Relaxed structures from a DFT study of these cases:
- a 2-atom Cu cluster on α-cristobalite SiO2(101) with 4.9 Cl per nm²
- a single Cu adatom on α-cristobalite SiO2(101) with 4.9 Cl per nm²
- a 3-atom Cu cluster on α-cristobalite SiO2(101) with 4.9 Cl per nm²
- a 4-atom Cu cluster on α-cristobalite SiO2(101) with 4.9 Cl per nm²
- a 5-atom Cu cluster on α-cristobalite SiO2(101) with 4.9 Cl per nm²
- a 6-atom Cu cluster on α-cristobalite SiO2(101) with 4.9 Cl per nm²

They can include metastable forms and reference structures, such as a clean host or a free molecule. Learned potentials proposed many of the starting structures, and made any amorphous part.

A slab (Cl8Cu5H8O56Si32, net moment 1 μB), relaxed in rev-vdW-DF2 with the first 40 atoms held:
109
Lattice="12.8567 0 0 -2.0524 12.6918 0 0 0 27.2" pbc="T T F"
H 7.08 2.814 2
H 3.353 5.987 2
H -0.375 9.16 2
H 8.755 12.333 2
H 1.73 0.184 2.474
H 10.859 3.357 2.474
H 7.132 6.53 2.474
H 3.405 9.703 2.474
O 5.86 1.102 3.332
O 2.133 4.275 3.332
O 11.262 7.448 3.332
O 7.535 10.621 3.332
Si 6.589 2.542 3.355
Si 2.862 5.715 3.355
Si -0.866 8.888 3.355
Si 8.264 12.061 3.355
Si 2.254 0.294 3.843
O 9.267 0.518 3.774
Si 11.383 3.467 3.843
O 5.539 3.691 3.774
Si 7.656 6.64 3.843
O 1.812 6.864 3.774
Si 3.929 9.813 3.843
O 10.941 10.037 3.774
O 0 2.816 3.898
O 9.129 5.989 3.898
O 5.402 9.162 3.898
O 1.675 12.335 3.898
Si 5.232 0.017 4.345
O 2.383 1.84 4.29
Si 1.505 3.19 4.345
O 11.512 5.013 4.29
Si 10.634 6.363 4.345
O 7.785 8.186 4.29
Si 6.907 9.536 4.345
O 4.058 11.359 4.29
O 7.806 2.578 4.414
O 4.078 5.75 4.414
O 0.351 8.923 4.414
O 9.48 12.096 4.414
Si 9.106 1.716 4.861
O 10.415 2.677 4.892
Si 5.378 4.888 4.861
O 6.688 5.849 4.892
Si 1.65 8.06 4.862
O 2.96 9.021 4.892
Si 10.779 11.233 4.862
O -0.767 12.194 4.891
O 1.54 3.828 5.845
O 10.659 6.994 5.849
O 6.933 10.169 5.847
O 5.258 0.647 5.853
O 8.896 1.111 6.349
O 5.178 4.264 6.345
O 1.439 7.439 6.346
O 10.575 10.608 6.345
Si 4.754 0.356 7.37
O 0.328 2.083 7.383
Si 1.029 3.546 7.361
O 9.461 5.242 7.39
Si 10.164 6.711 7.37
O 5.719 8.413 7.38
Si 6.425 9.873 7.361
O 1.97 11.599 7.381
O 11.075 0.561 7.789
Si 9.591 1.218 7.819
O 3.695 1.499 7.834
O 7.325 3.731 7.831
Si 5.849 4.414 7.821
O -0.042 4.684 7.801
O 3.596 6.892 7.81
Si 2.121 7.578 7.818
O 9.088 7.841 7.824
O -0.135 10.057 7.831
Si -1.606 10.751 7.82
O 5.328 10.986 7.81
O 6.032 5.971 8.238
O 2.298 9.139 8.237
O -1.418 12.311 8.23
Si 12.555 0.94 8.347
O 9.739 2.775 8.279
Si 8.816 4.101 8.344
Si 5.082 7.279 8.348
O 6.001 0.414 8.415
O 2.271 3.624 8.406
O 11.41 6.795 8.408
O 7.671 9.96 8.4
Si 1.354 10.453 8.352
O 8.667 0.377 8.842
Si 3.551 2.745 8.871
O 4.877 3.669 8.876
Si -0.17 5.903 8.878
O 1.17 6.817 8.884
Si 8.951 9.079 8.88
O 10.287 9.997 8.879
Si 5.237 12.232 8.858
Cl 12.465 1.556 10.277
Cl 8.791 4.888 10.261
Cl 4.997 7.894 10.282
Cl 1.303 11.095 10.28
Cl 3.273 2.111 10.793
Cl -0.451 5.212 10.759
Cl 8.667 8.428 10.776
Cl 5.002 11.431 10.754
Cu 8.052 3.02 11.367
Cu 7.505 0.807 11.657
Cu 5.728 2.451 11.704
Cu 9.462 1.637 12.783
Cu 7.268 2.303 13.531

A slab (Cl8Cu6H8O56Si32), relaxed in r2SCAN+rVV10 with the first 40 atoms held:
110
Lattice="12.8567 0 0 -2.0524 12.6918 0 0 0 27.2" pbc="T T F"
H 7.08 2.814 2
H 3.353 5.987 2
H -0.375 9.16 2
H 8.755 12.333 2
H 1.73 0.184 2.474
H 10.859 3.357 2.474
H 7.132 6.53 2.474
H 3.405 9.703 2.474
O 5.86 1.102 3.332
O 2.133 4.275 3.332
O 11.262 7.448 3.332
O 7.535 10.621 3.332
Si 6.589 2.542 3.355
Si 2.862 5.715 3.355
Si -0.866 8.888 3.355
Si 8.264 12.061 3.355
Si 2.254 0.294 3.843
O 9.267 0.518 3.774
Si 11.383 3.467 3.843
O 5.539 3.691 3.774
Si 7.656 6.64 3.843
O 1.812 6.864 3.774
Si 3.929 9.813 3.843
O 10.941 10.037 3.774
O 0 2.816 3.898
O 9.129 5.989 3.898
O 5.402 9.162 3.898
O 1.675 12.335 3.898
Si 5.232 0.017 4.345
O 2.383 1.84 4.29
Si 1.505 3.19 4.345
O 11.512 5.013 4.29
Si 10.634 6.363 4.345
O 7.785 8.186 4.29
Si 6.907 9.536 4.345
O 4.058 11.359 4.29
O 7.806 2.578 4.414
O 4.078 5.75 4.414
O 0.351 8.923 4.414
O 9.48 12.096 4.414
Si 9.102 1.718 4.842
Si 1.648 8.064 4.841
Si 10.777 11.237 4.844
O 10.407 2.673 4.869
Si 5.379 4.891 4.852
O 6.681 5.849 4.867
O 2.952 9.021 4.868
O -0.775 12.194 4.868
O 5.28 0.641 5.834
O 1.521 3.823 5.834
O 10.678 6.999 5.834
O 6.925 10.173 5.833
O 8.888 1.111 6.32
O 5.214 4.298 6.347
O 1.439 7.449 6.315
O 10.574 10.636 6.326
Si 4.758 0.396 7.338
Si 1 3.574 7.34
O 9.403 5.312 7.341
Si 10.158 6.747 7.341
Si 6.424 9.922 7.349
O 0.27 2.136 7.388
O 5.696 8.481 7.387
O 1.957 11.661 7.398
O 3.708 1.569 7.708
O 11.021 0.601 7.794
Si 9.553 1.274 7.784
Si 5.825 4.472 7.841
O -0.032 4.734 7.774
O 3.575 6.956 7.789
Si 2.106 7.624 7.777
O 9.12 7.907 7.766
O -0.151 10.135 7.804
Si -1.622 10.802 7.793
O 5.387 11.083 7.786
O 7.301 3.813 7.934
O 9.721 2.838 8.163
O 5.965 6.026 8.244
O 2.267 9.186 8.154
O -1.471 12.363 8.191
Si 12.502 0.976 8.318
Si 8.825 4.164 8.308
Si 5.045 7.35 8.339
Si 1.339 10.491 8.318
O 5.988 0.47 8.381
O 2.25 3.641 8.363
O 11.381 6.785 8.396
O 7.68 9.992 8.362
O 8.592 0.543 8.846
Si 3.532 2.766 8.774
Si -0.167 5.947 8.841
O 1.139 6.889 8.832
Si 8.959 9.123 8.826
O 10.28 10.049 8.846
Si 5.225 12.301 8.844
O 4.843 3.688 8.854
Cl 12.412 1.588 10.244
Cl 9.018 4.857 10.234
Cl 4.938 8.005 10.239
Cl 1.289 11.05 10.26
Cl 3.167 1.902 10.597
Cl -0.359 5.255 10.724
Cl 8.666 8.419 10.693
Cl 4.957 11.626 10.721
Cu 3.98 3.597 11.943
Cu 7.351 4.943 11.854
Cu 6.2 3.005 12.461
Cu 3.07 5.641 12.557
Cu 5.312 5.219 12.86
Cu 6.829 6.944 12.919

A slab (Cl8Cu6H8O56Si32), relaxed in r2SCAN+rVV10 with the first 40 atoms held:
110
Lattice="12.8567 0 0 -2.0524 12.6918 0 0 0 27.2" pbc="T T F"
H 7.08 2.814 2
H 3.353 5.987 2
H -0.375 9.16 2
H 8.755 12.333 2
H 1.73 0.184 2.474
H 10.859 3.357 2.474
H 7.132 6.53 2.474
H 3.405 9.703 2.474
O 5.86 1.102 3.332
O 2.133 4.275 3.332
O 11.262 7.448 3.332
O 7.535 10.621 3.332
Si 6.589 2.542 3.355
Si 2.862 5.715 3.355
Si -0.866 8.888 3.355
Si 8.264 12.061 3.355
Si 2.254 0.294 3.843
O 9.267 0.518 3.774
Si 11.383 3.467 3.843
O 5.539 3.691 3.774
Si 7.656 6.64 3.843
O 1.812 6.864 3.774
Si 3.929 9.813 3.843
O 10.941 10.037 3.774
O 0 2.816 3.898
O 9.129 5.989 3.898
O 5.402 9.162 3.898
O 1.675 12.335 3.898
Si 5.232 0.017 4.345
O 2.383 1.84 4.29
Si 1.505 3.19 4.345
O 11.512 5.013 4.29
Si 10.634 6.363 4.345
O 7.785 8.186 4.29
Si 6.907 9.536 4.345
O 4.058 11.359 4.29
O 7.806 2.578 4.414
O 4.078 5.75 4.414
O 0.351 8.923 4.414
O 9.48 12.096 4.414
Si 9.103 1.718 4.844
Si 5.375 4.891 4.842
Si 10.777 11.238 4.841
O 10.408 2.675 4.868
O 6.68 5.846 4.869
Si 1.651 8.064 4.853
O 2.954 9.022 4.867
O -0.775 12.194 4.867
O 5.248 0.649 5.835
O 1.552 3.815 5.834
O 10.649 6.996 5.833
O 6.953 10.178 5.832
O 8.899 1.117 6.326
O 5.159 4.284 6.32
O 1.489 7.469 6.348
O 10.57 10.622 6.315
Si 1.033 3.57 7.339
Si 10.13 6.748 7.34
O 5.675 8.483 7.321
Si 6.429 9.919 7.336
Si 4.749 0.405 7.353
O 0.286 2.142 7.398
O 9.405 5.307 7.393
O 1.965 11.658 7.406
O -0.019 4.741 7.711
O 11.034 0.617 7.802
Si 9.561 1.281 7.793
O 3.715 1.569 7.786
O 7.295 3.774 7.789
Si 5.827 4.448 7.782
Si 2.099 7.643 7.842
O 9.095 7.904 7.773
O -0.153 10.128 7.794
Si -1.622 10.797 7.778
O 5.389 11.075 7.767
O 3.576 6.986 7.937
O 9.71 2.841 8.195
O 5.997 6.013 8.158
O 2.24 9.198 8.242
O -1.46 12.359 8.157
Si 12.523 0.973 8.318
Si 8.775 4.147 8.319
Si 5.102 7.34 8.298
Si 1.317 10.519 8.348
O 6.009 0.476 8.362
O 2.262 3.647 8.381
O 11.382 6.821 8.359
O 7.649 9.953 8.396
O 8.609 0.522 8.846
Si 3.552 2.787 8.845
O 4.868 3.721 8.847
Si -0.196 5.941 8.774
Si 8.96 9.118 8.84
O 10.264 10.063 8.83
Si 5.232 12.294 8.826
O 1.116 6.861 8.856
Cl 8.676 4.757 10.245
Cl 5.319 8.057 10.213
Cl 12.47 1.534 10.259
Cl 1.207 11.148 10.259
Cl -0.58 5.083 10.596
Cl 3.283 2.109 10.721
Cl 8.773 8.423 10.722
Cl 4.935 11.595 10.694
Cu 3.666 8.096 11.825
Cu 0.265 6.71 12.005
Cu 2.527 6.113 12.312
Cu -0.597 8.695 12.842
Cu 1.661 8.281 12.911
Cu 3.116 10.056 12.957

A slab (Cl8Cu6H8O56Si32), relaxed in r2SCAN+rVV10 with the first 40 atoms held:
110
Lattice="12.8567 0 0 -2.0524 12.6918 0 0 0 27.2" pbc="T T F"
H 7.08 2.814 2
H 3.353 5.987 2
H -0.375 9.16 2
H 8.755 12.333 2
H 1.73 0.184 2.474
H 10.859 3.357 2.474
H 7.132 6.53 2.474
H 3.405 9.703 2.474
O 5.86 1.102 3.332
O 2.133 4.275 3.332
O 11.262 7.448 3.332
O 7.535 10.621 3.332
Si 6.589 2.542 3.355
Si 2.862 5.715 3.355
Si -0.866 8.888 3.355
Si 8.264 12.061 3.355
Si 2.254 0.294 3.843
O 9.267 0.518 3.774
Si 11.383 3.467 3.843
O 5.539 3.691 3.774
Si 7.656 6.64 3.843
O 1.812 6.864 3.774
Si 3.929 9.813 3.843
O 10.941 10.037 3.774
O 0 2.816 3.898
O 9.129 5.989 3.898
O 5.402 9.162 3.898
O 1.675 12.335 3.898
Si 5.232 0.017 4.345
O 2.383 1.84 4.29
Si 1.505 3.19 4.345
O 11.512 5.013 4.29
Si 10.634 6.363 4.345
O 7.785 8.186 4.29
Si 6.907 9.536 4.345
O 4.058 11.359 4.29
O 7.806 2.578 4.414
O 4.078 5.75 4.414
O 0.351 8.923 4.414
O 9.48 12.096 4.414
Si 9.104 1.72 4.844
Si 5.373 4.89 4.843
Si 1.649 8.065 4.841
Si 10.779 11.238 4.844
O 10.41 2.673 4.866
O 6.679 5.845 4.867
O 2.953 9.021 4.867
O -0.774 12.193 4.866
O 5.264 0.641 5.839
O 1.534 3.814 5.84
O 10.686 7.004 5.834
O 6.941 10.159 5.838
O 8.911 1.123 6.329
O 5.147 4.272 6.313
O 1.452 7.452 6.318
O 10.582 10.627 6.322
O 9.497 5.19 7.24
Si 10.181 6.651 7.328
O 5.741 8.389 7.337
Si 6.463 9.832 7.344
Si 4.785 0.337 7.35
O 0.416 2.031 7.38
Si 1.092 3.495 7.359
O 2.026 11.578 7.361
O 7.328 3.745 7.684
O 11.08 0.628 7.758
Si 9.593 1.253 7.791
O 3.736 1.459 7.835
Si 5.852 4.394 7.763
O 3.598 6.923 7.778
Si 2.125 7.582 7.78
O 9.116 7.757 7.824
O -0.12 10.1 7.771
Si -1.607 10.735 7.789
O 5.395 10.949 7.819
O 0.008 4.591 7.852
Si 8.793 4.132 8.242
O 5.991 5.944 8.188
O 2.266 9.129 8.219
Si 12.56 0.936 8.325
O 9.689 2.792 8.261
Si 5.089 7.269 8.296
Si 1.359 10.457 8.309
O -1.482 12.275 8.254
O 6.055 0.392 8.352
O 2.356 3.592 8.355
O 11.417 6.679 8.374
O 7.718 9.883 8.355
O 8.681 0.391 8.804
O 4.95 3.6 8.828
Si -0.136 5.859 8.835
O 1.172 6.791 8.811
Si 8.987 9.009 8.845
O 10.322 9.909 8.808
Si 5.28 12.22 8.804
Si 3.612 2.708 8.86
Cl 8.652 4.975 10.062
Cl 12.46 1.596 10.235
Cl 5.039 7.917 10.209
Cl 1.292 11.109 10.221
Cl 3.32 2.085 10.748
Cl 8.712 8.411 10.745
Cl 4.995 11.547 10.723
Cl -0.304 5.272 10.793
Cu 7.499 0.97 11.655
Cu 10.924 3.996 12.037
Cu 9.333 2.316 12.213
Cu 7.165 3.064 12.571
Cu 9.007 4.373 13.28
Cu 6.841 5.096 13.611

A slab (Cl8Cu6H8O56Si32), relaxed in r2SCAN+rVV10 with the first 40 atoms held:
110
Lattice="12.8567 0 0 -2.0524 12.6918 0 0 0 27.2" pbc="T T F"
H 7.08 2.814 2
H 3.353 5.987 2
H -0.375 9.16 2
H 8.755 12.333 2
H 1.73 0.184 2.474
H 10.859 3.357 2.474
H 7.132 6.53 2.474
H 3.405 9.703 2.474
O 5.86 1.102 3.332
O 2.133 4.275 3.332
O 11.262 7.448 3.332
O 7.535 10.621 3.332
Si 6.589 2.542 3.355
Si 2.862 5.715 3.355
Si -0.866 8.888 3.355
Si 8.264 12.061 3.355
Si 2.254 0.294 3.843
O 9.267 0.518 3.774
Si 11.383 3.467 3.843
O 5.539 3.691 3.774
Si 7.656 6.64 3.843
O 1.812 6.864 3.774
Si 3.929 9.813 3.843
O 10.941 10.037 3.774
O 0 2.816 3.898
O 9.129 5.989 3.898
O 5.402 9.162 3.898
O 1.675 12.335 3.898
Si 5.232 0.017 4.345
O 2.383 1.84 4.29
Si 1.505 3.19 4.345
O 11.512 5.013 4.29
Si 10.634 6.363 4.345
O 7.785 8.186 4.29
Si 6.907 9.536 4.345
O 4.058 11.359 4.29
O 7.806 2.578 4.414
O 4.078 5.75 4.414
O 0.351 8.923 4.414
O 9.48 12.096 4.414
Si 9.103 1.718 4.844
Si 5.376 4.891 4.843
Si 1.65 8.066 4.844
Si 10.778 11.238 4.841
O 10.407 2.674 4.867
O 6.68 5.847 4.866
O 2.953 9.022 4.866
O -0.774 12.192 4.867
O 5.264 0.659 5.83
O 1.533 3.814 5.836
O 10.661 6.988 5.84
O 6.943 10.159 5.839
O 8.902 1.107 6.322
O 5.175 4.278 6.32
O 1.458 7.474 6.33
O 10.579 10.626 6.319
Si 4.768 0.364 7.337
Si 1.035 3.524 7.343
Si 10.162 6.694 7.346
Si 6.438 9.879 7.346
O 2.008 11.598 7.318
O 0.312 2.081 7.362
O 9.432 5.256 7.354
O 5.727 8.432 7.366
O 11.039 0.588 7.793
Si 9.563 1.248 7.791
O 3.709 1.487 7.807
O 7.31 3.757 7.796
Si 5.836 4.42 7.789
O -0.033 4.653 7.784
O 3.599 6.955 7.8
Si 2.12 7.598 7.802
O 9.114 7.837 7.805
O -0.136 10.119 7.787
Si -1.61 10.779 7.782
O 5.392 11.022 7.789
O 9.711 2.803 8.206
O 5.989 5.973 8.2
O 2.247 9.15 8.243
O -1.466 12.327 8.2
Si 12.524 0.954 8.316
Si 8.796 4.123 8.311
Si 5.087 7.302 8.325
Si 1.354 10.482 8.277
O 6.013 0.416 8.361
O 2.284 3.589 8.362
O 11.407 6.746 8.373
O 7.686 9.936 8.376
O 8.612 0.476 8.834
Si 3.561 2.726 8.844
O 4.884 3.644 8.827
Si -0.162 5.888 8.819
O 1.173 6.777 8.807
Si 8.975 9.082 8.82
O 10.293 10.001 8.821
Si 5.239 12.245 8.841
Cl 12.462 1.576 10.234
Cl 8.745 4.777 10.223
Cl 5.044 7.933 10.239
Cl 1.315 11.306 10.157
Cl 3.285 2.089 10.732
Cl -0.403 5.174 10.711
Cl 8.761 8.451 10.745
Cl 4.952 11.571 10.715
Cu 11.13 8.896 11.528
Cu 0.237 7.448 11.57
Cu 0.517 9.801 11.597
Cu 1.952 8.404 12.857
Cu -0.416 8.894 13.451
Cu 1.213 10.474 13.829

A slab (Cl8Cu6H8O56Si32), relaxed in r2SCAN+rVV10 with the first 40 atoms held:
110
Lattice="12.8567 0 0 -2.0524 12.6918 0 0 0 27.2" pbc="T T F"
H 7.08 2.814 2
H 3.353 5.987 2
H -0.375 9.16 2
H 8.755 12.333 2
H 1.73 0.184 2.474
H 10.859 3.357 2.474
H 7.132 6.53 2.474
H 3.405 9.703 2.474
O 5.86 1.102 3.332
O 2.133 4.275 3.332
O 11.262 7.448 3.332
O 7.535 10.621 3.332
Si 6.589 2.542 3.355
Si 2.862 5.715 3.355
Si -0.866 8.888 3.355
Si 8.264 12.061 3.355
Si 2.254 0.294 3.843
O 9.267 0.518 3.774
Si 11.383 3.467 3.843
O 5.539 3.691 3.774
Si 7.656 6.64 3.843
O 1.812 6.864 3.774
Si 3.929 9.813 3.843
O 10.941 10.037 3.774
O 0 2.816 3.898
O 9.129 5.989 3.898
O 5.402 9.162 3.898
O 1.675 12.335 3.898
Si 5.232 0.017 4.345
O 2.383 1.84 4.29
Si 1.505 3.19 4.345
O 11.512 5.013 4.29
Si 10.634 6.363 4.345
O 7.785 8.186 4.29
Si 6.907 9.536 4.345
O 4.058 11.359 4.29
O 7.806 2.578 4.414
O 4.078 5.75 4.414
O 0.351 8.923 4.414
O 9.48 12.096 4.414
Si 9.103 1.718 4.845
Si 5.376 4.89 4.845
Si 1.649 8.065 4.843
Si 10.778 11.237 4.844
O 10.408 2.674 4.868
O 6.679 5.848 4.867
O 2.953 9.02 4.868
O -0.774 12.193 4.868
O 5.265 0.65 5.835
O 1.539 3.813 5.837
O 10.663 6.994 5.838
O 6.93 10.176 5.829
O 8.906 1.112 6.326
O 5.185 4.28 6.325
O 1.443 7.464 6.325
O 10.587 10.626 6.325
Si 4.771 0.378 7.347
Si 1.041 3.545 7.349
Si 6.433 9.906 7.338
O 0.315 2.105 7.394
O 9.441 5.274 7.366
Si 10.175 6.711 7.352
O 5.731 8.454 7.378
O 2.005 11.617 7.366
O 11.048 0.599 7.795
Si 9.574 1.262 7.792
O 3.717 1.516 7.793
O 7.321 3.77 7.815
Si 5.847 4.433 7.794
O -0.015 4.689 7.775
O 3.604 6.949 7.762
Si 2.126 7.599 7.785
O 9.127 7.854 7.815
O -0.129 10.126 7.804
Si -1.603 10.787 7.791
O 5.383 11.044 7.786
O 9.725 2.816 8.207
O 6.001 5.99 8.198
O 2.269 9.152 8.212
O -1.453 12.339 8.198
Si 12.53 0.959 8.329
Si 8.81 4.138 8.321
Si 5.082 7.308 8.307
O 7.696 9.981 8.342
Si 1.364 10.476 8.305
O 6.017 0.446 8.373
O 2.291 3.617 8.368
O 11.423 6.765 8.375
O 8.623 0.493 8.838
Si 3.568 2.747 8.838
O 4.891 3.668 8.839
Si -0.14 5.916 8.825
O 1.202 6.796 8.826
Si 8.97 9.116 8.807
O 10.288 10.025 8.832
Si 5.244 12.27 8.838
Cl 8.778 4.792 10.236
Cl 4.99 7.925 10.229
Cl 1.339 11.176 10.224
Cl 12.455 1.549 10.26
Cl 3.288 2.079 10.717
Cl -0.375 5.138 10.696
Cl 8.574 8.482 10.721
Cl 4.978 11.587 10.713
Cu -0.29 9.639 11.286
Cu -0.602 7.331 11.784
Cu 10.413 8.835 11.96
Cu -1.755 10.972 12.772
Cu -0.814 8.986 13.533
Cu 10.668 7.135 13.657

A slab (Cl8Cu6H8O56Si32), relaxed in r2SCAN+rVV10 with the first 40 atoms held:
110
Lattice="12.8567 0 0 -2.0524 12.6918 0 0 0 27.2" pbc="T T F"
H 7.08 2.814 2
H 3.353 5.987 2
H -0.375 9.16 2
H 8.755 12.333 2
H 1.73 0.184 2.474
H 10.859 3.357 2.474
H 7.132 6.53 2.474
H 3.405 9.703 2.474
O 5.86 1.102 3.332
O 2.133 4.275 3.332
O 11.262 7.448 3.332
O 7.535 10.621 3.332
Si 6.589 2.542 3.355
Si 2.862 5.715 3.355
Si -0.866 8.888 3.355
Si 8.264 12.061 3.355
Si 2.254 0.294 3.843
O 9.267 0.518 3.774
Si 11.383 3.467 3.843
O 5.539 3.691 3.774
Si 7.656 6.64 3.843
O 1.812 6.864 3.774
Si 3.929 9.813 3.843
O 10.941 10.037 3.774
O 0 2.816 3.898
O 9.129 5.989 3.898
O 5.402 9.162 3.898
O 1.675 12.335 3.898
Si 5.232 0.017 4.345
O 2.383 1.84 4.29
Si 1.505 3.19 4.345
O 11.512 5.013 4.29
Si 10.634 6.363 4.345
O 7.785 8.186 4.29
Si 6.907 9.536 4.345
O 4.058 11.359 4.29
O 7.806 2.578 4.414
O 4.078 5.75 4.414
O 0.351 8.923 4.414
O 9.48 12.096 4.414
Si 9.103 1.718 4.84
Si 1.648 8.065 4.84
Si 10.778 11.238 4.843
O 10.407 2.673 4.866
Si 5.379 4.892 4.852
O 6.681 5.849 4.864
O 2.951 9.02 4.864
O -0.775 12.194 4.864
O 5.28 0.637 5.833
O 1.519 3.82 5.834
O 10.676 6.994 5.835
O 6.924 10.173 5.832
O 8.889 1.113 6.318
O 5.221 4.304 6.35
O 1.438 7.45 6.312
O 10.576 10.639 6.324
Si 4.759 0.392 7.337
Si 0.999 3.57 7.339
O 9.405 5.308 7.348
Si 10.16 6.742 7.343
Si 6.424 9.915 7.346
O 0.269 2.133 7.387
O 5.702 8.472 7.376
O 1.957 11.659 7.399
O 3.71 1.566 7.701
O 11.019 0.604 7.79
Si 9.549 1.271 7.782
Si 5.821 4.474 7.847
O -0.03 4.729 7.775
O 3.574 6.961 7.78
Si 2.104 7.624 7.772
O 9.123 7.901 7.768
O -0.152 10.141 7.803
Si -1.624 10.803 7.792
O 5.386 11.07 7.791
O 7.299 3.822 7.946
O 9.712 2.834 8.167
O 2.26 9.185 8.151
O -1.479 12.362 8.194
Si 12.499 0.977 8.319
Si 8.825 4.163 8.316
O 5.954 6.025 8.259
Si 5.041 7.354 8.335
Si 1.337 10.491 8.317
O 5.99 0.462 8.376
O 2.25 3.633 8.359
O 11.386 6.781 8.393
O 7.681 9.983 8.357
O 8.592 0.532 8.839
Si 3.53 2.757 8.771
O 4.839 3.679 8.85
Si -0.164 5.943 8.84
O 1.141 6.884 8.825
Si 8.96 9.118 8.825
O 10.278 10.044 8.84
Si 5.224 12.293 8.843
Cl 12.405 1.59 10.242
Cl 9.035 4.851 10.241
Cl 4.928 8.037 10.224
Cl 1.29 11.041 10.26
Cl 3.16 1.878 10.583
Cl -0.352 5.257 10.724
Cl 8.67 8.421 10.693
Cl 4.956 11.632 10.724
Cu 7.347 4.949 11.802
Cu 3.961 3.586 11.898
Cu 6.187 3.017 12.398
Cu 3.056 5.638 12.479
Cu 5.297 5.217 12.794
Cu 6.814 6.937 12.882

A slab (Cl8Cu6H8O56Si32), relaxed in r2SCAN+rVV10 with the first 40 atoms held:
110
Lattice="12.8567 0 0 -2.0524 12.6918 0 0 0 27.2" pbc="T T F"
H 7.08 2.814 2
H 3.353 5.987 2
H -0.375 9.16 2
H 8.755 12.333 2
H 1.73 0.184 2.474
H 10.859 3.357 2.474
H 7.132 6.53 2.474
H 3.405 9.703 2.474
O 5.86 1.102 3.332
O 2.133 4.275 3.332
O 11.262 7.448 3.332
O 7.535 10.621 3.332
Si 6.589 2.542 3.355
Si 2.862 5.715 3.355
Si -0.866 8.888 3.355
Si 8.264 12.061 3.355
Si 2.254 0.294 3.843
O 9.267 0.518 3.774
Si 11.383 3.467 3.843
O 5.539 3.691 3.774
Si 7.656 6.64 3.843
O 1.812 6.864 3.774
Si 3.929 9.813 3.843
O 10.941 10.037 3.774
O 0 2.816 3.898
O 9.129 5.989 3.898
O 5.402 9.162 3.898
O 1.675 12.335 3.898
Si 5.232 0.017 4.345
O 2.383 1.84 4.29
Si 1.505 3.19 4.345
O 11.512 5.013 4.29
Si 10.634 6.363 4.345
O 7.785 8.186 4.29
Si 6.907 9.536 4.345
O 4.058 11.359 4.29
O 7.806 2.578 4.414
O 4.078 5.75 4.414
O 0.351 8.923 4.414
O 9.48 12.096 4.414
Si 9.103 1.719 4.843
Si 5.375 4.891 4.84
Si 10.778 11.238 4.84
O 10.407 2.674 4.865
O 6.679 5.846 4.866
Si 1.652 8.064 4.852
O 2.953 9.022 4.864
O -0.776 12.193 4.864
O 5.246 0.649 5.834
O 1.551 3.812 5.833
O 10.647 6.993 5.833
O 6.951 10.173 5.833
O 8.901 1.12 6.324
O 5.161 4.287 6.318
O 1.495 7.474 6.348
O 10.57 10.624 6.312
Si 1.033 3.567 7.338
Si 10.129 6.745 7.339
O 5.675 8.483 7.328
Si 6.43 9.916 7.338
Si 4.75 0.401 7.351
O 0.285 2.142 7.399
O 9.403 5.306 7.393
O 1.968 11.654 7.399
O -0.017 4.74 7.706
O 11.032 0.623 7.801
Si 9.559 1.282 7.792
O 3.717 1.563 7.788
O 7.293 3.779 7.788
Si 5.824 4.447 7.781
Si 2.096 7.646 7.845
O 9.097 7.903 7.772
O -0.154 10.133 7.787
Si -1.624 10.798 7.775
O 5.392 11.073 7.768
O 3.575 6.994 7.945
O 9.702 2.841 8.196
O 5.989 6.011 8.161
O -1.467 12.359 8.155
Si 12.521 0.974 8.318
Si 8.772 4.149 8.321
Si 5.101 7.341 8.305
O 2.23 9.199 8.25
Si 1.313 10.523 8.346
O 6.01 0.47 8.357
O 2.264 3.641 8.376
O 11.383 6.814 8.355
O 7.653 9.95 8.392
O 8.607 0.52 8.84
Si 3.551 2.781 8.844
O 4.866 3.715 8.842
Si -0.197 5.936 8.771
Si 8.962 9.116 8.839
O 10.264 10.06 8.825
Si 5.232 12.291 8.825
O 1.112 6.856 8.851
Cl 8.672 4.758 10.245
Cl 5.327 8.05 10.22
Cl 1.2 11.169 10.248
Cl 12.469 1.53 10.259
Cl -0.582 5.07 10.587
Cl 3.283 2.11 10.721
Cl 8.779 8.426 10.722
Cl 4.937 11.596 10.693
Cu 3.661 8.102 11.8
Cu 0.252 6.715 11.966
Cu 2.512 6.128 12.288
Cu -0.611 8.714 12.761
Cu 1.644 8.295 12.866
Cu 3.111 10.057 12.934
